Relaxed crystal structures

Sr3V2O7 (I4/mmm), relaxed in r2SCANh:
{"group": "I4/mmm", "cell": {"a": 3.903, "c": 19.661}, "sites": [["Sr", "2a", 0, 0, 0], ["Sr", "4e", 0, 0, 0.1803], ["V", "4e", 0, 0, 0.4026], ["O", "2b", 0, 0, 0.5], ["O", "4e", 0, 0, 0.3086], ["O", "8g", 0, 0.5, 0.0953]]}
